Relaxed crystal structures

LaGaO3 (Imma), relaxed in r2SCAN+rVV10:
{"group": "Imma", "cell": {"a": 5.47, "b": 7.731, "c": 5.526}, "sites": [["La", "4e", 0, 0.25, 0.5051], ["Ga", "4a", 0, 0, 0], ["O", "4e", 0, 0.25, 0.0714], ["O", "8g", 0.25, 0.9615, 0.25]]}

Ga(OH)F2 (C2/c), relaxed in r2SCAN+rVV10:
{"group": "C2/c", "cell": {"a": 8.348, "b": 4.78, "c": 5.365, "beta": 123.08}, "sites": [["Ga", "4c", 0.25, 0.25, 0], ["O", "4e", 0, 0.6042, 0.25], ["H", "4e", 0, 0.4014, 0.25], ["F", "8f", 0.1746, 0.0762, 0.2497]]}

Ga2(NH2)F5 (C2), relaxed in r2SCAN+rVV10:
{"group": "C2", "cell": {"a": 8.833, "b": 4.876, "c": 5.426, "beta": 124.76}, "sites": [["Ga", "4c", 0.2606, 0.25, 0.7603], ["N", "2a", 0, 0.581, 0], ["H", "4c", 0.9963, 0.4532, 0.1443], ["F", "2b", 0, 0.3661, 0.5], ["F", "4c", 0.1885, 0.0677, -0.0026], ["F", "4c", 0.8202, 0.9569, 0.5276]]}

Ga2(NH2)F5 (P1), relaxed in r2SCAN+rVV10:
{"group": "P1", "cell": {"a": 5.02, "b": 5.054, "c": 5.42, "alpha": 119.9, "beta": 119.74, "gamma": 57.93}, "sites": [["Ga", "1a", 0.0106, 0.5106, 0.7603], ["Ga", "1a", 0.4898, 0.9904, 0.2405], ["N", "1a", 0.4172, 0.5833, 0.0151], ["H", "1a", 0.5048, 0.4882, 0.1796], ["H", "1a", 0.5812, 0.4288, 0.8979], ["F", "1a", 0.6328, 0.3663, 0.5057], ["F", "1a", 0.1185, 0.2561, 0.9995], ["F", "1a", 0.7429, 0.8792, 0.0035], ["F", "1a", 0.8655, 0.7766, 0.5295], ["F", "1a", 0.2245, 0.1372, 0.4768]]}

Ga(OH)F2 (Cc), relaxed in r2SCAN+rVV10:
{"group": "Cc", "cell": {"a": 8.319, "b": 4.824, "c": 5.258, "beta": 121.32}, "sites": [["Ga", "4a", 0.25, 0.2384, 0], ["O", "4a", 0.1748, 0.0756, 0.2482], ["H", "4a", 0.0826, 0.1845, 0.2641], ["F", "4a", 0.0018, 0.5996, 0.2483], ["F", "4a", 0.8206, 0.0709, 0.25]]}

Ga(OH)F2 (C2), relaxed in r2SCAN+rVV10:
{"group": "C2", "cell": {"a": 8.497, "b": 5.025, "c": 5.217, "beta": 122.06}, "sites": [["Ga", "4c", 0.2502, 0.245, 0.7643], ["O", "4c", 0.182, 0.0674, 0.013], ["H", "4c", 0.1759, 0.2005, 0.1418], ["F", "2a", 0, 0.6107, 0], ["F", "2b", 0, 0.3554, 0.5], ["F", "4c", 0.7978, 0.9252, 0.4767]]}

Ga(OH)F2 (P1), relaxed in r2SCAN+rVV10:
{"group": "P1", "cell": {"a": 4.86, "b": 4.889, "c": 5.203, "alpha": 116.63, "beta": 116.19, "gamma": 61.54}, "sites": [["Ga", "1a", 0.005, 0.495, 0.76], ["Ga", "1a", 0.501, 1.0019, 0.2353], ["O", "1a", 0.101, 0.2699, 0.0265], ["O", "1a", 0.7557, 0.8899, 0.9901], ["H", "1a", 0.022, 0.4477, 0.1934], ["H", "1a", 0.7839, 0.0749, 0.9929], ["F", "1a", 0.3921, 0.6167, -0.0051], ["F", "1a", 0.6358, 0.3681, 0.4978], ["F", "1a", 0.879, 0.7358, 0.4823], ["F", "1a", 0.2632, 0.128, 0.5131]]}

Ga(OH)F2 (Ima2), relaxed in r2SCAN+rVV10:
{"group": "Ima2", "cell": {"a": 7.208, "b": 5.067, "c": 5.399}, "sites": [["Ga", "4a", 0, 0, 0], ["O", "4b", 0.25, 0.1354, -0.0031], ["H", "4b", 0.25, 0.2747, 0.1205], ["F", "8c", 0.9357, 0.2442, 0.7448]]}
